Relaxed surfaces of Sc6SbSe3 (P21/m)

Miller indices refer to the conventional cell with roughly a = 11.2 Å, b = 3.9 Å, c = 11.5 Å, beta = 115.9°. A slab's termination, or an adsorbate's site, needn't be the most stable one. Unless it was free, the lattice is the bulk crystal's, which may come from another functional.

A (10-1) slab (4 Sb, 24 Sc and 12 Se atoms), relaxed in r2SCAN:
40
Lattice="3.8462 0 0 0 12.0854 0 0 0 32.8609" pbc="T T F"
Se 2.885 0.29 7.635
Sc 2.885 5.469 7.554
Sc 0.962 2.653 8.305
Sc 0.962 10.416 8.281
Se 2.885 8.223 8.516
Sc 0.962 6.571 9.988
Sb 2.885 4.194 10.108
Sc 2.885 0.675 10.302
Se 0.962 10.974 10.743
Sc 2.885 9.172 11.148
Sc 0.962 2.853 11.838
Sc 2.885 5.765 12.701
Sb 0.962 7.907 12.927
Se 2.885 1.266 12.999
Sc 0.962 11.449 13.285
Se 0.962 4.369 13.909
Sc 2.885 9.03 14.832
Sc 2.885 3.014 15.087
Sc 0.962 6.184 15.778
Se 0.962 10.689 15.806
Se 2.885 7.572 17.055
Sc 2.885 12.078 17.082
Sc 0.962 3.162 17.774
Sc 0.962 9.232 18.029
Se 2.885 1.807 18.952
Sc 2.885 6.812 19.576
Se 0.962 4.91 19.862
Sb 2.885 10.355 19.934
Sc 0.962 0.411 20.16
Sc 2.885 3.322 21.022
Sc 0.962 9.089 21.713
Se 2.885 7.288 22.118
Sc 0.962 5.501 22.559
Sb 0.962 1.982 22.753
Sc 2.885 11.69 22.873
Se 0.962 10.038 24.345
Sc 2.885 3.523 24.556
Sc 2.885 7.845 24.58
Se 0.962 5.886 25.226
Sc 0.962 0.707 25.306

A (111) slab (8 Sb, 48 Sc and 24 Se atoms), relaxed in r2SCAN with the first 34 atoms held:
80
Lattice="11.9317 0 0 -3.4665 11.5572 0 0 0 28.2011" pbc="T T F"
Sc 8.432 4.427 11.597
Sc 5.746 2.23 11.733
Sc -1.768 7.967 11.782
Sc 2.464 0.887 12.074
Se 0.477 2.798 12.288
Se 1.711 6.409 12.318
Se 1.409 11.318 12.422
Se 8.296 1.891 12.534
Se 7.994 6.8 12.638
Se -2.704 10.412 12.669
Sc 10.707 0.765 12.882
Sc -0.459 5.242 13.175
Sc 3.959 10.979 13.224
Sc 1.273 8.782 13.359
Sc 6.979 9.059 13.401
Sc 5.753 5.682 13.493
Sb 4.149 3.285 13.939
Sb 4.316 8.272 14.262
Sc 2.712 5.875 14.708
Sc 1.486 2.498 14.8
Sc 7.192 2.775 14.842
Sc 4.506 0.579 14.977
Sc 8.924 6.315 15.026
Sc -2.242 10.792 15.319
Se 11.169 1.146 15.532
Se 0.471 4.757 15.563
Se 0.169 9.667 15.667
Se 7.056 0.239 15.779
Se 6.754 5.148 15.883
Se 7.988 8.76 15.914
Sc 6.001 10.67 16.127
Sc 10.233 3.591 16.419
Sc 2.719 9.327 16.469
Sc 0.034 7.131 16.604
Sb 6.601 6.526 7.278
Sc 5.062 8.806 8.294
Sc 4.023 5.883 8.489
Sc 6.995 4.002 8.659
Se 2.491 8.223 8.738
Se 1.855 4.279 8.871
Sc 9.671 6.071 8.936
Se 6.235 1.358 9.034
Se 9.574 3.427 9.017
Sc 3.751 2.369 9.195
Se 9.067 8.572 9.233
Sc -0.419 9.436 9.233
Se 1.93 0.441 9.302
Sc 0.064 2.448 9.749
Sc 0.753 6.57 9.949
Sc 8.728 1.157 10.033
Sc 6.919 7.283 10.223
Sc 2.588 10.477 10.246
Sc 8.195 10.787 10.196
Sb 5.364 4.916 10.763
Sb 5.512 9.95 10.895
Sc 3.892 7.556 11.337
Sc 2.709 4.139 11.573
Sc 5.756 7.418 16.628
Sc 4.573 4.001 16.864
Sb 2.953 1.607 17.306
Sb 3.101 6.641 17.438
Sc 0.27 0.77 18.005
Sc 5.877 1.08 17.955
Sc 1.546 4.274 17.978
Sc -0.263 10.4 18.168
Sc 7.712 4.987 18.252
Sc 8.401 9.11 18.452
Se 6.535 11.116 18.899
Sc 8.884 2.121 18.969
Se -0.602 2.986 18.968
Sc 4.715 9.188 19.006
Se -1.109 8.13 19.185
Se 2.23 10.199 19.167
Sc -1.206 5.486 19.265
Se 6.61 7.278 19.33
Se 5.974 3.334 19.463
Sc 1.47 7.555 19.542
Sc 4.442 5.674 19.712
Sc 3.403 2.751 19.907
Sb 1.864 5.032 20.923

A (11-2) slab (8 Sb, 48 Sc and 24 Se atoms), relaxed in r2SCAN with the first 29 atoms held:
80
Lattice="11.9317 0 0 4.7458 11.7613 0 0 0 27.6486" pbc="T T F"
Se 3.636 0.235 11.564
Sb 12.528 10.051 11.93
Se 9.929 3.586 12.164
Se 4.275 7.881 12.236
Sc 6.186 0.708 12.295
Sc 3.266 2.808 12.322
Se 9.923 7.396 12.38
Se 16.201 11.691 12.453
Sb 13.601 5.227 12.687
Se 5.816 3.281 13.053
Sc 11.916 2.337 13.625
Sc 4.712 5.687 13.616
Sc 13.966 7.961 13.641
Sc 10.938 5.497 13.822
Sc 7.754 7.451 13.827
Sc 5.204 9.585 13.978
Sc 13.952 11.538 13.983
Sc 8.228 2.937 14.18
Sc 10.924 9.075 14.164
Sc 8.246 11.348 14.189
Se 2.396 1.993 14.752
Sb 6.543 0.048 15.118
Se 8.689 5.344 15.352
Se 14.966 9.639 15.425
Sc 4.946 2.466 15.483
Sc 2.027 4.566 15.51
Se 10.215 1.688 15.641
Se 8.683 9.154 15.569
Sb 12.361 6.985 15.875
Sb 13.284 8.814 7.818
Sc 7.966 5.885 8.059
Sc 4.051 8.044 8.061
Sc 13.318 5.88 8.201
Se 9.455 10.536 8.235
Sc 15.079 11.273 8.218
Sc 10.345 8.123 8.264
Se 5.394 5.944 8.566
Sc 8.976 3.202 8.838
Se 10.718 5.535 8.874
Se 11.236 1.849 8.986
Se 5.439 10.044 9.089
Sc 4.513 1.092 9.321
Sb 2.828 3.334 9.277
Sc 11.943 10.88 9.259
Se 6.995 1.725 9.828
Sc 1.148 0.652 10.467
Sc 6.012 4.197 10.516
Sc 3.312 6.087 10.464
Sc 6.277 7.675 10.531
Sc 12.151 3.88 10.572
Sc 15.073 9.559 10.632
Sc 12.164 7.316 10.777
Sc 8.862 5.704 10.873
Sc 9.405 1.023 11.009
Sc 9.475 9.618 10.973
Se 4.634 5.079 16.184
Sc 10.643 4.115 16.858
Sc 3.36 7.414 16.877
Sc 6.537 8.978 16.977
Sc 12.672 9.7 17.003
Sc 9.729 7.373 17.096
Sc 9.604 10.945 17.245
Sc 2.453 1.217 17.271
Sc 7.972 1.435 17.258
Sc 7.065 4.61 17.34
Sc 15.987 11.044 17.301
Se 13.045 3.49 17.999
Sc 3.6 4.227 18.399
Sb 5.251 1.915 18.502
Sc 12.786 6.117 18.531
Se 7.43 7.008 18.711
Se 6.404 10.912 18.818
Se 8.933 3.399 18.859
Se 13.885 11.412 18.946
Sc 14.28 8.875 19.533
Sc 9.636 5.775 19.577
Se 3.319 6.497 19.607
Sc 8.486 9.352 19.596
Sc 11.299 11.21 19.595
Sb 11.262 8.291 19.759

A (21-2) slab (8 Sb, 48 Sc and 24 Se atoms), relaxed in r2SCAN with the first 44 atoms held:
80
Lattice="12.0854 0 0 -5.9094 12.3216 0 0 0 29.7545" pbc="T T F"
Se 1.173 1.602 11.824
Sc 5.681 1.6 11.825
Sc 0.495 10.722 11.92
Se 5.003 10.72 11.922
Sc -0.054 7.265 12.221
Se 7.526 7.348 12.155
Se 4.267 3.691 12.615
Sc 9.268 0.388 12.794
Sc -0.738 2.933 13.222
Sb 7.873 2.898 13.249
Sc -2.812 9.144 13.182
Sc 3.32 9.007 13.291
Sc 2.856 5.716 13.459
Sc -5.171 11.79 13.528
Sb -1.697 11.824 13.501
Sc 8.988 5.579 13.568
Sc 2.818 2.014 13.956
Se 1.909 11.031 14.135
Sc 6.23 7.458 14.529
Se -1.351 7.375 14.595
Se 1.173 4.003 14.828
Sc 5.681 4.001 14.83
Sc 6.404 0.802 14.925
Se 10.912 0.8 14.926
Se -4.559 9.749 15.16
Sc -0.054 9.666 15.226
Se 4.267 6.092 15.62
Sc 9.268 2.789 15.798
Sc -0.738 5.334 16.226
Sc -2.812 11.545 16.186
Sb 7.873 5.299 16.254
Sc 3.32 11.408 16.295
Sc 0.738 1.87 16.533
Sb 4.212 1.904 16.505
Sc 2.856 8.117 16.464
Sc -3.098 7.98 16.573
Sc 2.818 4.415 16.961
Se 7.818 1.111 17.139
Sc 6.23 9.859 17.533
Se -1.351 9.776 17.6
Se 1.173 6.404 17.833
Sc 5.681 6.402 17.834
Se -1.173 3.201 17.931
Sc 6.404 3.203 17.929
Se 4.054 1.51 7.542
Sc -3.89 11.868 8.335
Se 5.741 10.611 8.421
Sc 6.234 2.68 8.873
Se 7.673 4.877 9.063
Sc -0.845 12.102 9.28
Sc 3.492 10.31 9.875
Sb 7.866 0.422 10.012
Sc 3.24 2.244 10.012
Sb -1.988 9.41 10.083
Sc 11.669 0.372 10.257
Sc -2.893 6.617 10.345
Sc 7.095 9.622 10.644
Sc 9.024 3.168 10.693
Se 1.952 8.525 10.979
Sc -3.145 11.885 11.15
Se -1.18 4.958 11.449
Sc 6.398 4.905 11.55
Sc -0.222 12.219 18.204
Se -4.729 12.166 18.305
Sc 9.321 5.239 18.605
Se 4.224 8.599 18.775
Sc 3.061 1.634 19.062
Sc -0.919 7.502 19.111
Sc -3.017 10.507 19.409
Sc 0.417 4.43 19.498
Sc 8.845 2.558 19.743
Sb 4.22 4.381 19.742
Sb 8.164 7.714 19.672
Sc 2.684 6.814 19.879
Sc 7.021 5.022 20.474
Se -1.497 12.247 20.691
Sc 5.851 2.122 20.882
Se 0.435 6.513 21.334
Sc -2.019 5.256 21.42
Se 8.032 3.292 22.212

A (31-2) slab (8 Sb, 48 Sc and 24 Se atoms), relaxed in r2SCAN with the first 32 atoms held:
80
Lattice="12.6827 0 0 3.5523 13.3171 0 0 0 27.2007" pbc="T T F"
Sc 5.131 10.525 11.452
Sc 11.173 7.099 11.804
Sc 7.962 8.415 11.924
Sc 2.977 0.154 12.043
Sb 8.441 11.285 12.183
Se 15.409 11.512 12.242
Se 0.826 1.806 12.309
Sb 7.794 2.032 12.369
Sc 13.258 13.163 12.509
Sc 8.273 4.902 12.628
Sc 5.062 6.218 12.748
Sc 11.104 2.792 13.1
Sc 5.122 2.748 13.299
Se 5.714 8.765 13.392
Sc 13.805 9.574 13.389
Se 3.191 4.543 13.526
Se 11.877 11.307 13.675
Sc 13.946 6.276 13.812
Se 9.355 7.085 13.809
Sc 9.946 13.101 13.901
Sc 3.964 13.058 14.101
Sc 10.006 9.632 14.453
Sc 6.796 10.948 14.573
Sc 1.81 2.687 14.692
Sb 3.722 0.501 14.832
Se 10.69 0.727 14.891
Se 12.343 4.338 14.959
Sb 6.628 4.565 15.018
Sc 8.54 2.379 15.158
Sc 7.106 7.435 15.277
Sc 3.896 8.751 15.397
Sc 9.938 5.325 15.749
Se 8.961 12.569 7.034
Sc 7.251 1.137 7.924
Se 8.204 3.626 8.019
Sc 10.771 11.093 8.242
Sc 4.081 0.867 8.68
Sc 6.373 8.327 9.247
Sb 9.403 8.604 9.224
Sc 7.882 11.217 9.422
Sb 12.814 12.885 9.391
Sc 8.938 5.732 9.466
Se 3.824 9.012 9.458
Se 5.513 12.599 9.59
Sc 14.443 10.61 9.994
Sc 9.461 2.437 10.097
Sc 6.414 3.462 10.102
Sc 12.253 0.25 10.6
Sc 6.282 0.219 10.68
Se 6.726 6.151 10.739
Se 4.082 2.356 10.79
Se 12.914 8.764 10.793
Se 10.703 4.582 11.048
Sc 2.392 7.366 11.073
Sc 11.036 10.566 11.215
Sc 2.004 4.051 11.353
Sc 13.065 11.799 15.848
Sc 4.032 5.284 15.986
Sc 12.676 8.484 16.128
Se 4.366 11.268 16.153
Se 7.434 0.177 16.411
Se 2.155 7.086 16.408
Sc 5.234 2.314 16.52
Se 8.343 9.699 16.462
Sc 11.946 2.283 16.601
Sc 2.056 0.096 17.104
Sc 8.654 12.388 17.099
Sc 13.308 5.239 17.207
Se 9.556 3.251 17.61
Se 11.244 6.838 17.743
Sc 6.13 10.118 17.735
Sb 2.255 2.964 17.81
Sc 7.186 4.633 17.779
Sb 5.666 7.246 17.977
Sc 8.695 7.523 17.954
Sc 7.435 1.665 18.521
Sc 4.297 4.757 18.959
Se 6.865 12.224 19.182
Sc 4.265 1.395 19.277
Se 6.108 3.281 20.166

A (11-3) slab (8 Sb, 48 Sc and 24 Se atoms), relaxed in r2SCAN:
80
Lattice="11.9317 0 0 3.5059 13.8902 0 0 0 25.4471" pbc="T T F"
Se 10.018 8.06 7.273
Sc 9.193 1.642 7.956
Se 3.533 1.024 8.126
Se 9.996 4.118 8.123
Sb 1.925 5.822 8.059
Sc 13.867 12.247 8.076
Sc 13.971 8.694 8.531
Sc 3.36 3.512 8.76
Sc 7.914 7.993 8.819
Sc 10.835 10.012 8.824
Sb 11.222 12.976 8.778
Sc 5.196 9.851 8.901
Se 11.419 0.658 9.046
Se 5.859 4.217 8.959
Sc 7.183 12.488 8.968
Sc 5.992 1.45 9.142
Sc 11.033 6.385 9.073
Sc 4.64 6.76 9.176
Sc 11.797 3.222 9.929
Se 2.988 10.817 9.859
Se 8.362 10.354 9.952
Sc 8.215 3.925 10.21
Sc 9.157 0.83 10.803
Se 8.809 6.551 10.822
Sb 12.325 8.301 10.885
Sc 4.022 12.889 11.026
Sc 3.491 0.852 11.091
Se 2.319 3.237 11.13
Sc 1.985 5.867 11.075
Sc 12.624 11.215 11.078
Sc 9.589 12.415 11.33
Sc 4.963 3.846 11.615
Sc 3.46 8.985 11.647
Sc 6.431 10.877 11.741
Se 4.519 6.499 11.807
Sc 9.655 8.961 11.832
Sb 6.56 1.391 11.927
Se 10.146 3.131 11.972
Sc 10.702 5.731 12.54
Se 13.736 13.143 12.506
Sc 6.962 6.484 12.908
Se 7.434 12.962 12.941
Se 7.518 9.084 13.475
Sb 11.104 10.824 13.52
Sc 8.009 3.253 13.615
Se 13.146 5.716 13.64
Sc 11.233 1.338 13.706
Sc 2.273 3.229 13.801
Sc 12.702 8.368 13.832
Sc 11.581 13.69 14.117
Se 3.413 8.977 14.317
Sc 5.04 1 14.369
Sc 3.747 6.348 14.372
Sc 14.173 11.363 14.356
Sc 5.216 13.216 14.421
Sb 5.34 3.913 14.562
Se 8.855 5.663 14.625
Sc 8.507 11.384 14.644
Sc 9.449 8.289 15.237
Se 9.302 1.861 15.495
Sc 5.867 8.992 15.518
Se 2.744 1.398 15.588
Sc 13.024 5.455 16.271
Sc 11.672 10.765 16.305
Sc 6.631 5.83 16.374
Se 6.245 11.556 16.401
Sc 12.469 2.364 16.546
Se 11.806 7.997 16.488
Sc 13.987 13.616 16.479
Sc 6.829 2.203 16.624
Sc 9.75 4.222 16.628
Sc 2.372 8.703 16.687
Sb 9.948 13.129 16.669
Sc 3.693 3.521 16.917
Se 7.668 8.096 17.324
Se 14.132 11.191 17.321
Sb 3.808 6.393 17.388
Sc 7.303 13.858 17.371
Sc 8.472 10.572 17.491
Se 7.646 4.154 18.174

A (31-1) slab (8 Sb, 48 Sc and 24 Se atoms), relaxed in r2SCAN with the first 40 atoms held:
80
Lattice="12.0659 0 0 -3.7339 13.8307 0 0 0 26.5534" pbc="T T F"
Se 2.242 1.251 11.06
Sc 5.409 8.653 11.069
Sb 10.724 2.783 11.287
Sc 9.487 0.161 11.51
Se 5.176 11.33 11.467
Sc 10.115 5.604 11.726
Sc 1.247 7.057 11.683
Sc 4.527 5.283 11.818
Se -1.152 8.125 11.796
Sc -0.42 10.625 11.917
Sc 2.566 12.096 11.956
Se 7.032 0.765 12.076
Sc 7.831 3.286 12.147
Sc 1.353 3.607 12.055
Sc 4.633 1.833 12.189
Sc 8.459 8.729 12.363
Se -3.03 11.391 12.405
Sb 7.222 6.107 12.585
Sc 0.471 0.238 12.803
Se 3.638 7.64 12.812
Se 3.468 3.721 13.741
Sc 6.635 11.123 13.75
Sb -0.116 5.254 13.968
Se 6.402 13.8 14.148
Sc 10.713 2.632 14.191
Sc -0.725 8.074 14.407
Sc 2.473 9.528 14.364
Sc 5.753 7.754 14.499
Se 0.074 10.595 14.477
Sc 7.526 0.735 14.637
Sc 0.806 13.096 14.598
Sc 2.579 6.077 14.736
Se 8.258 3.235 14.757
Sc 9.057 5.757 14.828
Sc 5.859 4.303 14.871
Sc -2.381 11.199 15.044
Se 1.93 0.031 15.086
Sb 8.448 8.577 15.266
Sc 1.697 2.708 15.484
Se 4.864 10.11 15.493
Se 1.219 2.708 7.586
Sb 9.472 0.224 8.51
Se 3.931 8.942 8.688
Se 9.864 5.767 8.756
Sc 4.492 6.347 8.811
Sc 4.501 11.533 8.955
Se 2.077 12.336 8.972
Sc 8.977 3.198 9.068
Sc 0.103 4.503 9.218
Sc 3.266 2.871 9.293
Sc 0.109 1.161 9.388
Sb 6.051 3.819 9.39
Sc -1.624 8.331 9.351
Sc 6.644 0.938 9.482
Se 7.807 9.036 9.642
Sc 1.559 9.848 9.658
Sc 7.466 6.364 9.773
Se 2.443 5.247 10.129
Sc -0.11 13.081 10.145
Sc 7.62 11.701 10.266
Sc 7.818 13.49 16.287
Se 4.663 6.113 16.424
Sc 3.482 12.11 16.408
Sc -0.36 4.997 16.78
Sc 5.547 1.513 16.896
Se 11.365 2.324 16.911
Sc 0.462 10.422 17.072
Sc 8.73 3.029 17.202
Sb 1.055 7.542 17.164
Sc 6.997 10.199 17.166
Sc 7.003 6.857 17.335
Sc 3.84 8.49 17.261
Sc -1.871 8.162 17.485
Se 1.295 12.855 17.581
Sc -1.128 13.658 17.598
Sc 2.614 5.014 17.742
Se 9.308 5.593 17.798
Se 3.175 2.418 17.866
Sb -2.366 11.136 18.044
Se 5.887 8.653 18.968
